Relaxed point defects in CuInTe2 (I-42d)

Each is one defect in a periodic cell, named by the atoms that it adds and removes. Nearby atoms may have rearranged, and its site needn't be the most stable one. Unless it was free, the lattice is the bulk crystal's, which may come from another functional.

Cu in place of one Te atom (Cu13In12Te23, charge -1), relaxed in r2SCAN:
48
Lattice="3.1161 -9.3482 -6.2427 3.1161 9.3482 -6.2427 9.3482 -3.1161 6.2427" pbc="T T T"
Cu 6.353 -3.056 -9.389
In 8.829 0.232 -9.432
Cu 6.216 3.166 -9.239
Te 4.708 -4.362 -7.922
Te 4.746 1.697 -7.771
Te 7.864 -1.86 -7.688
In 12.412 -0.017 -6.261
In 5.696 -6.452 -6.151
Cu 9.376 -3.271 -6.163
In 6.305 -0.095 -6.198
Cu 3.18 3.124 -6.245
Te 7.861 -4.846 -4.767
Cu 4.135 -7.825 -4.697
Te 14.349 -4.574 -4.665
Te 4.459 -1.587 -4.676
Te 10.692 -1.611 -4.656
Te 8.025 1.562 -4.662
Te 4.544 4.69 -4.701
In 6.308 -3.155 -3.183
Cu 9.308 -6.24 -3.146
In 12.481 -3.129 -3.094
Cu 9.368 -0.002 -3.094
Cu 3.196 0.055 -3.129
In 6.239 3.098 -3.063
Te 10.931 -11.045 -1.618
Te 7.776 -7.654 -1.616
Te 10.87 -4.898 -1.581
Te 1.658 -1.342 -1.567
Te 7.757 -1.329 -1.553
Te 10.977 1.358 -1.571
Te 7.862 4.889 -1.567
Te 4.75 -4.887 -1.546
Te 4.626 1.428 -1.503
Cu 12.48 -6.242 -0.056
Cu 6.322 -6.272 0.002
In 9.365 -3.076 -0.022
Cu 6.172 0.006 0.008
In 9.448 3.161 0.004
In 3.246 -3.078 0.06
Te 11.204 -7.877 1.52
Te 11.142 -1.534 1.548
Te 7.609 1.605 1.494
Te 7.636 -4.671 1.56
Te 4.793 -1.409 1.67
In 9.447 -6.24 3.101
Cu 6.231 -3.078 3.057
In 9.387 0.108 3.079
Cu 9.287 -3.174 6.062

Cu in place of one Te atom (Cu13In12Te23, charge -3), loosely relaxed in r2SCAN:
48
Lattice="3.1161 -9.3482 -6.2427 3.1161 9.3482 -6.2427 9.3482 -3.1161 6.2427" pbc="T T T"
Cu 6.37 -2.996 -9.418
In 8.573 0.728 -9.406
Cu 6.462 2.733 -9.02
Te 4.867 -4.46 -7.963
Te 7.869 -1.696 -7.782
Te 4.646 1.638 -7.635
Cu 3.273 -3.356 -6.272
In 6.012 -6.543 -6.169
Cu 9.334 -3.148 -6.201
In 12.51 -0.081 -6.247
In 6.232 -0.165 -6.126
Cu 3.998 -7.468 -4.99
Te 4.528 4.729 -4.751
Te 7.978 -4.769 -4.716
Te 14.264 -4.57 -4.68
Te 8.014 1.531 -4.683
Te 4.422 -1.705 -4.608
Te 10.707 -1.602 -4.621
In 6.267 3.163 -3.157
Cu 9.353 -6.238 -3.072
In 6.296 -3.22 -3.103
Cu 3.161 0.043 -3.122
Cu 9.378 0.015 -3.054
In 12.435 -3.181 -3.021
Te 4.775 1.391 -1.639
Te 10.999 1.466 -1.639
Te 7.802 4.923 -1.568
Te 7.812 -7.618 -1.511
Te 4.698 -4.888 -1.454
Te 7.779 -1.367 -1.53
Te 1.584 -1.177 -1.479
Te 10.929 -4.996 -1.431
Cu 12.278 6.246 -0.164
In 3.17 -2.936 0.028
Cu 6.172 -0.012 0.034
Cu 12.419 0.065 -0.005
In 9.411 3.116 -0.036
Cu 6.323 -6.222 0.063
In 9.274 -3.18 0.057
Te 11.714 -8.554 1.348
Te 11.109 -1.566 1.532
Te 7.589 1.58 1.542
Te 7.463 -4.57 1.64
Te 4.562 -1.195 1.678
In 9.752 -6.262 2.77
Cu 5.958 -2.926 2.968
In 9.396 0.064 3.117
Te 7.709 -1.774 4.475

Cu in place of one Te atom (Cu13In12Te23, charge -4, atomic moments summing to 0.5 μB), relaxed in r2SCAN:
48
Lattice="3.1161 -9.3482 -6.2427 3.1161 9.3482 -6.2427 9.3482 -3.1161 6.2427" pbc="T T T"
Cu 6.374 -3.006 -9.443
Cu 6.521 2.715 -8.998
Te 4.861 -4.463 -7.986
Te 7.875 -1.701 -7.797
Te 4.662 1.638 -7.643
Cu 3.286 -3.347 -6.285
Cu 9.378 -3.116 -6.199
In 5.969 -6.521 -6.112
In 6.25 -0.167 -6.132
Cu 3.95 -7.499 -5.003
Te 2.482 -5.424 -4.866
Te 4.547 4.722 -4.767
Te 7.992 -4.723 -4.737
Te 14.278 -4.572 -4.709
Te 8.019 1.533 -4.677
Te 4.431 -1.693 -4.609
Te 10.742 -1.586 -4.611
In 5.396 -8.604 -3.218
Cu 9.292 -6.243 -3.076
In 6.294 -3.229 -3.098
Cu 3.15 0.033 -3.092
Cu 9.365 -0.005 -3.051
In 6.253 3.147 -3.145
In 12.444 -3.199 -3.03
Te 7.733 -7.623 -1.551
Te 1.543 -1.272 -1.554
Te 4.75 1.398 -1.61
Te 10.969 1.446 -1.621
Te 7.807 4.911 -1.57
Te 7.769 -1.375 -1.519
Te 10.913 -5.018 -1.442
Te 4.696 -4.861 -1.433
In 9.443 -9.323 0.015
In 3.191 -2.897 0.018
Cu 6.169 -0.015 0.036
Cu 12.422 0.058 -0.01
In 9.406 3.105 -0.006
Cu 6.318 -6.202 0.065
In 9.27 -3.192 0.062
Te 11.116 -1.576 1.531
Te 7.435 -4.534 1.65
Te 7.568 1.577 1.555
Te 4.566 -1.174 1.704
In 9.695 -6.357 2.683
Cu 5.968 -2.881 3.011
In 9.383 0.045 3.114
Te 7.742 -1.778 4.522
Cu 9.248 -3.091 6.096

Cu in place of one In atom (Cu13In11Te24, charge -2), relaxed in r2SCAN:
48
Lattice="3.1161 -9.3482 -6.2427 3.1161 9.3482 -6.2427 9.3482 -3.1161 6.2427" pbc="T T T"
Cu 6.297 -3.077 -9.314
In 9.269 -0.079 -9.277
Cu 6.17 3.081 -9.32
Te 4.686 -4.469 -7.799
Te 7.669 -1.66 -7.656
Te 4.802 1.656 -7.661
Cu 9.303 -3.09 -6.271
Cu 6.228 -0.003 -6.253
Cu 3.176 3.088 -6.269
In 6.248 -6.243 -6.23
Cu 3.158 -3.076 -6.208
In 12.448 0.01 -6.219
Cu 9.291 3.054 -6.22
In 6.23 6.208 -6.238
Cu 3.128 9.335 -6.23
Te 4.582 -1.434 -4.824
Te 7.878 1.415 -4.823
Te 4.471 -7.793 -4.662
Te 7.98 -4.657 -4.662
Te 14.23 -4.674 -4.655
Te 10.712 -1.582 -4.673
Te 4.475 4.668 -4.661
In 6.133 -3.047 -3.187
Cu 3.158 -0.048 -3.18
Cu 9.33 0.043 -3.184
In 6.317 3.042 -3.213
Cu 9.351 -6.223 -3.118
In 12.463 3.106 -3.116
Cu 9.333 6.219 -3.127
In 12.541 -3.024 -3.039
Te 10.895 -11.119 -1.553
Te 7.784 -7.594 -1.572
Te 4.669 -4.882 -1.575
Te 10.924 -4.872 -1.566
Te 1.578 -1.353 -1.576
Te 7.799 -1.358 -1.588
Te 10.906 1.329 -1.561
Te 4.672 1.362 -1.587
Te 7.763 4.869 -1.565
In 9.337 -3.125 -0.007
Cu 6.221 -0.009 -0.026
In 9.366 3.137 -0.006
Te 7.564 -4.706 1.549
Te 7.584 1.551 1.547
Te 11.123 -7.782 1.561
Te 11.115 -1.561 1.557
Te 4.856 -1.548 1.567
In 9.357 -0.003 3.131

Cu in place of one In atom (Cu13In11Te24, charge -1, atomic moments summing to 0.8 μB), relaxed in r2SCAN:
48
Lattice="3.1161 -9.3482 -6.2427 3.1161 9.3482 -6.2427 9.3482 -3.1161 6.2427" pbc="T T T"
Cu 6.279 -3.073 -9.318
In 9.275 -0.06 -9.288
Cu 6.175 3.083 -9.326
Te 4.683 -4.474 -7.806
Te 7.649 -1.657 -7.666
Te 4.826 1.647 -7.672
Cu 9.299 -3.086 -6.257
Cu 3.179 3.08 -6.265
In 6.243 -6.242 -6.227
Cu 3.159 -3.076 -6.209
Cu 6.245 0.013 -6.204
In 12.457 0.012 -6.234
Cu 9.296 3.071 -6.225
In 6.229 6.217 -6.24
Te 4.585 -1.447 -4.829
Te 7.9 1.442 -4.805
Te 4.463 -7.795 -4.668
Te 7.974 -4.655 -4.663
Te 14.231 -4.673 -4.672
Te 10.717 -1.576 -4.676
Te 4.47 4.665 -4.66
In 6.139 -3.049 -3.17
Cu 3.174 -0.039 -3.175
Cu 9.333 0.031 -3.179
In 6.303 3.042 -3.184
Cu 9.352 -6.226 -3.119
In 12.47 3.105 -3.124
Cu 9.329 6.22 -3.132
In 12.532 -3.046 -3.043
Te 10.895 -11.127 -1.56
Te 7.778 -7.586 -1.569
Te 4.663 -4.88 -1.572
Te 10.919 -4.877 -1.57
Te 1.58 -1.355 -1.583
Te 7.795 -1.356 -1.587
Te 10.911 1.32 -1.568
Te 4.672 1.355 -1.578
Te 7.758 4.883 -1.565
In 9.331 -3.13 -0.01
Cu 0.017 -0.014 -0.001
Cu 6.223 -0.014 -0.021
In 9.356 3.126 0
Te 11.119 -1.571 1.549
Te 7.576 1.549 1.544
Te 11.128 -7.787 1.558
Te 7.563 -4.704 1.555
Te 4.853 -1.548 1.573
In 9.352 -0.008 3.126

In in place of one Te atom (Cu12In13Te23, charge +1), relaxed in r2SCAN:
48
Lattice="3.1161 -9.3482 -6.2427 3.1161 9.3482 -6.2427 9.3482 -3.1161 6.2427" pbc="T T T"
Cu 6.343 -3.075 -9.403
In 9.112 -0.008 -9.289
Cu 6.049 3.293 -9.169
Te 4.68 -4.35 -7.93
Te 4.711 1.688 -7.756
Te 7.822 -1.9 -7.666
In 5.968 -6.236 -6.284
Cu 9.41 -3.254 -6.162
In 6.3 -0.072 -6.173
In 12.4 -0.023 -6.232
Cu 3.166 3.141 -6.218
In 4.195 -7.813 -4.676
Te 7.914 -4.783 -4.712
Te 14.309 -4.619 -4.659
Te 4.448 -1.58 -4.68
Te 8.029 1.567 -4.67
Te 4.539 4.683 -4.691
Te 10.677 -1.597 -4.645
In 6.273 -3.12 -3.158
Cu 9.33 -6.248 -3.15
In 12.452 -3.134 -3.1
Cu 9.356 0.014 -3.094
Cu 3.182 0.051 -3.138
In 6.257 3.108 -3.089
Te 10.908 -11.044 -1.616
Te 7.793 -7.631 -1.608
Te 4.726 -4.887 -1.555
Te 10.861 -4.9 -1.576
Te 1.662 -1.337 -1.569
Te 7.762 -1.322 -1.557
Te 10.976 1.341 -1.572
Te 7.856 4.884 -1.564
Te 4.638 1.412 -1.534
Cu 12.308 6.071 -0.233
Cu 12.479 -6.222 -0.056
Cu 6.295 -6.273 -0.013
In 9.359 -3.07 -0.021
Cu 6.188 0.021 -0.018
In 9.416 3.116 -0.024
In 3.203 -3.097 0.054
Te 11.159 -7.813 1.5
Te 7.614 -4.674 1.53
Te 11.145 -1.543 1.546
Te 7.597 1.587 1.504
Te 4.861 -1.458 1.615
In 9.39 -6.211 3.124
Cu 6.235 -3.118 3.061
In 9.39 0.076 3.058

In in place of one Te atom (Cu12In13Te23, charge +3), loosely relaxed in r2SCAN:
48
Lattice="3.1161 -9.3482 -6.2427 3.1161 9.3482 -6.2427 9.3482 -3.1161 6.2427" pbc="T T T"
In 6.786 1.197 -10.535
Cu 6.268 -3.182 -9.331
In 9.382 -0.109 -9.266
Cu 5.968 3.31 -9.142
Te 4.59 -4.429 -7.811
Te 4.659 1.652 -7.761
Te 7.786 -1.851 -7.74
In 6.614 -5.829 -6.61
Cu 9.373 -3.2 -6.175
Cu 3.117 -3.087 -6.198
In 12.414 -0.024 -6.208
Cu 3.127 3.136 -6.207
Cu 9.38 3.08 -6.238
In 6.223 6.214 -6.196
In 6.272 -0.066 -6.149
Te 10.686 -1.59 -4.659
Te 8.06 1.515 -4.689
Te 4.495 4.636 -4.657
Te 14.222 -4.733 -4.609
Te 4.436 -1.556 -4.637
Te 8.011 -4.671 -4.548
In 6.309 3.073 -3.165
Cu 9.317 6.211 -3.154
Cu 9.39 -6.298 -3.094
In 12.377 -3.187 -3.092
In 6.182 -3.086 -3.067
Cu 3.118 0.027 -3.088
Cu 9.359 -0.03 -3.097
In 12.446 3.137 -3.095
Te 10.864 -11.076 -1.589
Te 7.786 -7.598 -1.573
Te 4.71 1.332 -1.553
Te 10.945 1.308 -1.572
Te 7.797 4.87 -1.562
Te 4.668 -4.921 -1.526
Te 10.86 -4.929 -1.503
Te 1.582 -1.338 -1.526
Te 7.779 -1.332 -1.541
Cu 12.184 6 -0.183
In 9.35 3.06 -0.067
In 9.326 -3.097 0.015
Cu 6.274 0.028 0.035
Te 11.109 -7.793 1.535
Te 4.893 -1.53 1.538
Te 7.57 -4.682 1.551
Te 11.15 -1.584 1.551
Te 7.621 1.567 1.571
In 9.384 -0.03 3.071

In in place of one Te atom (Cu12In13Te23, charge -1), relaxed in r2SCAN:
48
Lattice="3.1161 -9.3482 -6.2427 3.1161 9.3482 -6.2427 9.3482 -3.1161 6.2427" pbc="T T T"
Cu 6.303 -3.095 -9.312
Cu 5.989 3.303 -9.089
Te 4.774 -4.479 -7.792
Te 7.896 -1.788 -7.778
Te 4.663 1.673 -7.693
Cu 3.205 -3.143 -6.255
Cu 9.385 -3.189 -6.231
In 6.324 -0.119 -6.208
In 12.475 -0.022 -6.225
Cu 3.118 3.115 -6.183
Cu 9.394 3.067 -6.23
In 6.26 6.25 -6.178
In 6.023 -6.467 -5.974
In 3.823 -7.838 -4.714
Te 14.205 -4.763 -4.673
Te 8.027 -4.739 -4.691
Te 10.73 -1.603 -4.677
Te 8.028 1.532 -4.662
Te 4.49 4.665 -4.658
Te 4.493 -1.593 -4.636
In 5.977 -9.004 -3.201
Cu 9.251 6.21 -3.221
Cu 9.376 -6.243 -3.093
In 6.316 -3.17 -3.142
In 12.479 -3.15 -3.112
Cu 3.158 0.007 -3.092
Cu 9.382 -0.045 -3.115
In 6.22 3.052 -3.087
In 12.47 3.139 -3.085
Te 10.805 -11.099 -1.687
Te 10.933 1.323 -1.55
Te 7.809 4.838 -1.574
Te 7.862 -7.603 -1.513
Te 4.716 -4.89 -1.528
Te 10.954 -4.915 -1.534
Te 7.814 -1.378 -1.539
Te 1.57 -1.314 -1.513
Te 4.672 1.355 -1.515
Cu 12.162 6.065 -0.187
In 9.388 -3.135 0.003
Cu 6.193 -0.073 -0.006
In 9.298 3.043 0.017
Te 11.15 -7.779 1.573
Te 7.587 -4.68 1.557
Te 11.123 -1.573 1.594
Te 4.773 -1.477 1.615
Te 7.546 1.487 1.574
In 9.402 0.056 3.167

In in place of one Te atom (Cu12In13Te23, charge -3), relaxed in r2SCAN:
48
Lattice="3.1161 -9.3482 -6.2427 3.1161 9.3482 -6.2427 9.3482 -3.1161 6.2427" pbc="T T T"
Cu 6.28 -3.097 -9.338
Cu 6.065 3.187 -9.234
Te 4.752 -4.483 -7.799
Te 7.88 -1.783 -7.787
Te 4.631 1.732 -7.677
Cu 9.366 3.07 -6.265
Cu 3.169 -3.168 -6.247
Cu 9.399 -3.142 -6.218
In 6.29 -0.092 -6.246
In 5.991 -6.49 -5.922
In 3.867 -7.789 -4.662
Te 8.039 -4.715 -4.704
Te 14.233 -4.707 -4.691
Te 10.763 -1.571 -4.671
Te 8.021 1.53 -4.676
Te 4.518 4.684 -4.68
Te 4.483 -1.593 -4.649
In 5.986 -9.083 -3.394
Cu 9.324 -6.249 -3.073
In 6.278 -3.214 -3.143
In 12.502 -3.133 -3.09
Cu 3.142 0.001 -3.082
Cu 9.386 -0.025 -3.102
In 6.215 3.062 -3.091
Cu 9.296 6.212 -3.095
Te 10.884 -11.169 -1.588
Te 4.66 -4.951 -1.584
Te 7.798 -1.386 -1.569
Te 10.911 1.379 -1.55
Te 7.793 -7.651 -1.546
Te 10.93 -4.911 -1.534
Te 1.568 -1.367 -1.539
Te 4.674 1.36 -1.515
Te 7.812 4.813 -1.528
Cu 12.381 6.106 -0.1
In 9.396 -9.332 -0.019
In 3.25 -3.075 0.03
In 9.35 -3.136 0.015
Cu 6.199 -0.08 -0.011
Cu 12.422 0.023 0.064
In 9.311 3.04 0.102
Te 7.502 -4.647 1.518
Te 11.089 -7.755 1.606
Te 11.089 -1.565 1.609
Te 7.524 1.466 1.608
Te 4.879 -1.512 1.679
In 9.324 -6.156 3.086
In 9.364 0.02 3.217

In in place of one Te atom (Cu12In13Te23, charge +2, atomic moments summing to 0.6 μB), relaxed in r2SCAN:
48
Lattice="3.1161 -9.3482 -6.2427 3.1161 9.3482 -6.2427 9.3482 -3.1161 6.2427" pbc="T T T"
In 9.193 0.082 -9.379
Cu 6.278 -3.197 -9.306
Cu 5.968 3.345 -9.141
Te 4.594 -4.454 -7.806
Te 7.833 -1.858 -7.757
Te 4.711 1.646 -7.77
In 6.535 -5.92 -6.522
Cu 9.368 -3.216 -6.175
Cu 3.124 -3.089 -6.198
In 6.312 -0.108 -6.184
In 12.404 -0.03 -6.221
Cu 3.165 3.099 -6.225
Cu 9.385 3.073 -6.235
In 6.243 6.243 -6.163
Te 10.695 -1.613 -4.65
Te 8.053 1.509 -4.68
Te 4.498 4.626 -4.658
Te 14.251 -4.739 -4.611
Te 4.454 -1.557 -4.636
In 3.759 -7.926 -4.55
Te 8.016 -4.697 -4.544
Cu 9.274 6.19 -3.17
Cu 9.388 -6.309 -3.066
In 12.425 -3.18 -3.096
In 6.198 -3.096 -3.059
Cu 3.128 0.022 -3.083
Cu 9.373 -0.033 -3.094
In 6.296 3.063 -3.141
In 12.433 3.146 -3.082
Te 10.822 -11.107 -1.615
Te 7.786 -7.619 -1.557
Te 10.954 1.301 -1.552
Te 4.67 -4.904 -1.509
Te 10.882 -4.917 -1.513
Te 1.583 -1.337 -1.521
Te 7.791 -1.339 -1.532
Te 4.703 1.318 -1.529
Te 7.802 4.84 -1.543
Cu 12.196 6.026 -0.178
In 9.337 -3.11 0.022
In 9.367 3.056 -0.029
Cu 6.248 -0.024 0.051
Te 11.081 -7.769 1.538
Te 7.564 -4.681 1.555
Te 11.156 -1.583 1.557
Te 4.84 -1.5 1.605
Te 7.607 1.548 1.571
In 9.357 -0.054 3.08

In in place of one Te atom (Cu12In13Te23, charge -2, atomic moments summing to 0.5 μB), relaxed in r2SCAN:
48
Lattice="3.1161 -9.3482 -6.2427 3.1161 9.3482 -6.2427 9.3482 -3.1161 6.2427" pbc="T T T"
Cu 6.276 -3.09 -9.331
Cu 6.089 3.206 -9.181
Te 4.762 -4.483 -7.794
Te 7.876 -1.788 -7.782
Te 4.657 1.707 -7.69
Cu 3.183 -3.161 -6.249
Cu 9.386 -3.176 -6.231
In 6.297 -0.107 -6.226
Cu 9.388 3.065 -6.241
In 6.018 -6.477 -5.953
In 3.871 -7.818 -4.701
Te 8.035 -4.725 -4.684
Te 14.208 -4.733 -4.693
Te 10.739 -1.599 -4.674
Te 8.022 1.528 -4.671
Te 4.487 4.673 -4.675
Te 4.482 -1.599 -4.638
In 5.98 -9.034 -3.275
Cu 9.27 6.211 -3.181
Cu 9.366 -6.239 -3.08
In 6.296 -3.189 -3.133
In 12.493 -3.141 -3.097
Cu 3.149 0.009 -3.087
Cu 9.384 -0.039 -3.111
In 6.217 3.062 -3.099
Te 10.822 -11.134 -1.638
Te 10.92 1.355 -1.556
Te 7.812 4.827 -1.56
Te 7.843 -7.619 -1.523
Te 4.692 -4.906 -1.529
Te 10.947 -4.906 -1.527
Te 7.808 -1.38 -1.549
Te 1.562 -1.335 -1.534
Te 4.68 1.363 -1.524
Cu 12.271 6.102 -0.145
In 9.375 -9.348 0.023
In 3.167 -3.083 0.046
In 9.372 -3.132 0.009
Cu 6.193 -0.074 -0.008
Cu 12.435 0 0.05
In 9.3 3.04 0.056
Te 7.558 -4.667 1.542
Te 11.13 -7.773 1.608
Te 11.099 -1.566 1.607
Te 4.808 -1.499 1.629
Te 7.535 1.476 1.59
In 9.35 -6.188 3.12
In 9.375 0.038 3.201

In in place of one Cu atom (Cu11In13Te24, charge +2), loosely relaxed in r2SCAN:
48
Lattice="3.1161 -9.3482 -6.2427 3.1161 9.3482 -6.2427 9.3482 -3.1161 6.2427" pbc="T T T"
Cu 6.26 -3.16 -9.321
In 9.406 -0.076 -9.277
Cu 6.19 3.161 -9.34
Te 4.659 -4.449 -7.774
Te 7.767 -1.779 -7.779
Te 4.691 1.78 -7.794
In 6.334 -6.165 -6.316
In 3.114 -9.34 -6.237
Cu 9.332 -3.124 -6.233
In 6.236 0.016 -6.225
In 12.412 0.063 -6.17
Cu 3.123 3.098 -6.241
In 6.269 6.156 -6.17
Te 8.016 -4.663 -4.653
Te 4.48 -1.567 -4.705
Te 10.674 -1.565 -4.694
Te 8.012 1.563 -4.69
Te 4.44 4.655 -4.675
Te 4.6 -7.67 -4.575
Te 14.101 -4.788 -4.572
Cu 3.176 0.021 -3.167
In 12.376 3.059 -3.183
Cu 9.292 6.185 -3.17
Cu 9.363 -6.227 -3.118
In 6.23 -3.099 -3.116
Cu 9.336 -0.006 -3.136
In 6.239 3.103 -3.142
In 12.395 -3.039 -3.041
Te 10.792 -10.999 -1.688
Te 1.666 -1.463 -1.676
Te 7.803 -7.565 -1.568
Te 4.672 -4.884 -1.567
Te 7.796 -1.347 -1.569
Te 4.69 1.335 -1.573
Te 10.901 1.306 -1.561
Te 7.762 4.897 -1.569
Te 10.881 -4.875 -1.55
In 9.272 3.061 -0.092
Cu 6.218 -6.248 -0.029
Cu 12.443 -6.195 -0.004
In 9.326 -3.11 0
Cu 6.252 -0.001 -0.024
Te 11.128 -7.77 1.55
Te 7.549 -4.683 1.53
Te 11.129 -1.579 1.545
Te 4.891 -1.544 1.535
Te 7.56 1.556 1.552
In 9.428 0.066 3.037

In in place of one Cu atom (Cu11In13Te24, charge +1, atomic moments summing to 0.6 μB), relaxed in r2SCAN:
48
Lattice="3.1161 -9.3482 -6.2427 3.1161 9.3482 -6.2427 9.3482 -3.1161 6.2427" pbc="T T T"
Cu 6.272 -3.186 -9.308
In 9.414 -0.065 -9.295
Cu 6.193 3.158 -9.331
Te 4.656 -4.447 -7.766
Te 7.787 -1.785 -7.786
Te 4.682 1.782 -7.795
In 6.313 -6.175 -6.297
Cu 9.34 -3.129 -6.235
In 6.236 0.005 -6.243
In 12.391 0.086 -6.194
Cu 9.336 3.098 -6.239
In 6.282 6.145 -6.195
Te 8.025 -4.659 -4.658
Te 4.489 -1.575 -4.711
Te 10.676 -1.562 -4.692
Te 8.005 1.557 -4.684
Te 4.443 4.649 -4.683
Te 4.63 -7.651 -4.54
Te 14.049 -4.839 -4.492
Cu 3.199 0.034 -3.196
In 12.409 3.065 -3.18
Cu 9.304 6.214 -3.178
Cu 9.358 -6.227 -3.12
In 6.231 -3.114 -3.116
Cu 9.339 -0.004 -3.132
In 6.247 3.115 -3.141
In 12.378 -3.057 -3.029
Te 10.761 -10.924 -1.71
Te 1.75 -1.506 -1.724
Te 7.781 -7.533 -1.569
Te 4.699 -4.905 -1.558
Te 7.793 -1.343 -1.574
Te 4.695 1.347 -1.578
Te 10.9 1.325 -1.562
Te 7.774 4.917 -1.584
Te 10.863 -4.883 -1.524
In 9.267 3.077 -0.079
Cu 12.433 -6.21 0.006
In 9.307 -3.113 0.009
Cu 6.243 -0.005 -0.032
Cu 12.454 -0.02 -0.009
In 12.449 6.202 -0.009
Te 11.12 -1.571 1.546
Te 4.891 -1.548 1.516
Te 7.544 1.564 1.54
Te 11.123 -7.789 1.553
Te 7.552 -4.684 1.557
In 9.408 0.081 3.036

One Cu vacancy (Cu31In32Te64, charge -1), relaxed in r2SCAN:
127
Lattice="12.4642 12.4642 0 -12.4642 12.4642 0 0 12.4642 12.4853" pbc="T T T"
Cu 0.003 6.212 0.004
In 3.114 9.333 0.004
Cu 0.004 12.467 0
Cu 6.256 12.467 0
In -9.387 15.546 0.041
In -3.12 15.576 0.002
Cu 6.238 18.697 0.01
In -3.076 21.828 0.04
Te -1.352 10.905 1.55
Te 4.889 10.908 1.544
Te -11.14 13.958 1.525
Te -7.581 17.14 1.534
Te -1.345 17.147 1.546
Te -1.3 23.436 1.478
Te -1.345 4.645 1.55
Te -4.881 7.791 1.579
Te 1.347 7.783 1.572
Te -7.593 10.902 1.552
Te -4.888 14.02 1.564
Te 1.353 14.025 1.572
Te 7.599 14.023 1.575
Te 4.886 17.136 1.558
Te -4.879 20.254 1.554
Te 1.348 20.277 1.57
In -3.099 6.207 3.107
Cu -0.008 9.342 3.124
Cu 6.238 9.347 3.111
Cu -6.237 9.358 3.121
In -9.364 12.489 3.097
In -3.116 12.459 3.123
In 3.123 12.451 3.125
Cu -12.423 15.526 3.096
Cu -6.243 15.582 3.11
Cu 0 15.591 3.122
Cu 6.239 15.575 3.124
In -9.342 18.673 3.119
In -3.115 18.697 3.116
In 3.11 18.699 3.107
Cu -0.049 21.856 3.086
In -3.08 24.872 3.084
Te -1.562 7.991 4.686
Te -4.67 10.696 4.685
Te 1.552 10.698 4.683
Te -7.783 14.226 4.682
Te -1.554 14.232 4.681
Te 4.673 14.234 4.685
Te -10.91 16.914 4.673
Te -4.676 16.93 4.672
Te 1.564 16.935 4.683
Te 7.794 16.931 4.683
Te -7.788 20.461 4.673
Te -1.555 20.474 4.671
Te 4.676 20.462 4.679
Te -4.675 23.164 4.678
Te 1.561 23.162 4.665
Te -1.562 26.684 4.67
Cu 3.121 9.349 6.237
Cu -9.344 15.575 6.236
Cu -3.113 15.586 6.238
In -6.235 18.686 6.239
In -0.01 18.692 6.236
In 6.23 18.688 6.242
Cu -3.111 21.818 6.238
Cu 3.119 21.822 6.232
In -6.239 24.912 6.244
In 0 24.916 6.223
In 6.234 24.924 6.243
Cu -3.104 28.044 6.237
In 0.006 31.143 6.236
Cu -3.104 9.357 6.254
In -0.007 12.454 6.262
Cu 3.114 15.579 6.253
Te -1.763 10.904 7.832
Te -4.453 14.018 7.791
Te 1.759 14.025 7.805
Te -7.996 17.131 7.811
Te -1.768 17.145 7.809
Te 4.467 17.139 7.816
Te -10.695 20.249 7.787
Te -4.467 20.258 7.789
Te 1.77 20.256 7.786
Te 8 20.257 7.792
Te -8.013 23.375 7.819
Te -1.765 23.374 7.813
Te 4.475 23.367 7.813
Te -4.47 26.493 7.789
Te 1.769 26.481 7.791
Te -1.765 29.604 7.813
Cu -3.077 12.516 9.392
In -0.041 15.546 9.387
In -6.215 15.569 9.36
Cu -9.342 18.697 9.364
Cu -3.123 18.698 9.365
Cu 3.105 18.692 9.363
Cu 9.352 18.706 9.364
In -12.42 21.825 9.389
In -6.241 21.801 9.361
In 0.001 21.797 9.36
In 6.252 21.814 9.378
Cu -9.408 24.88 9.393
Cu -3.126 24.933 9.36
Cu 3.124 24.927 9.363
In -6.243 28.021 9.377
In 0.008 28.037 9.361
Te -4.675 17.346 10.932
Te 1.557 17.331 10.92
Te -7.789 20.045 10.934
Te -1.557 20.039 10.93
Te 4.672 20.046 10.915
Te -4.683 23.582 10.923
Te 1.56 23.577 10.922
Te 7.815 23.583 10.924
Te -7.82 26.271 10.922
Te -1.56 26.279 10.922
Te 4.684 26.277 10.925
Te -4.672 29.81 10.915
Te 1.56 29.816 10.927
Te -1.558 32.523 10.918
Te -1.5 13.775 10.974
Te -10.981 23.611 10.988
In -3.096 15.534 12.439
In -9.377 21.839 12.44
Cu 6.236 18.698 12.472
In -3.127 21.803 12.48
Cu -6.252 24.931 12.481
In 3.119 28.037 12.481
Cu 0.006 31.183 12.483
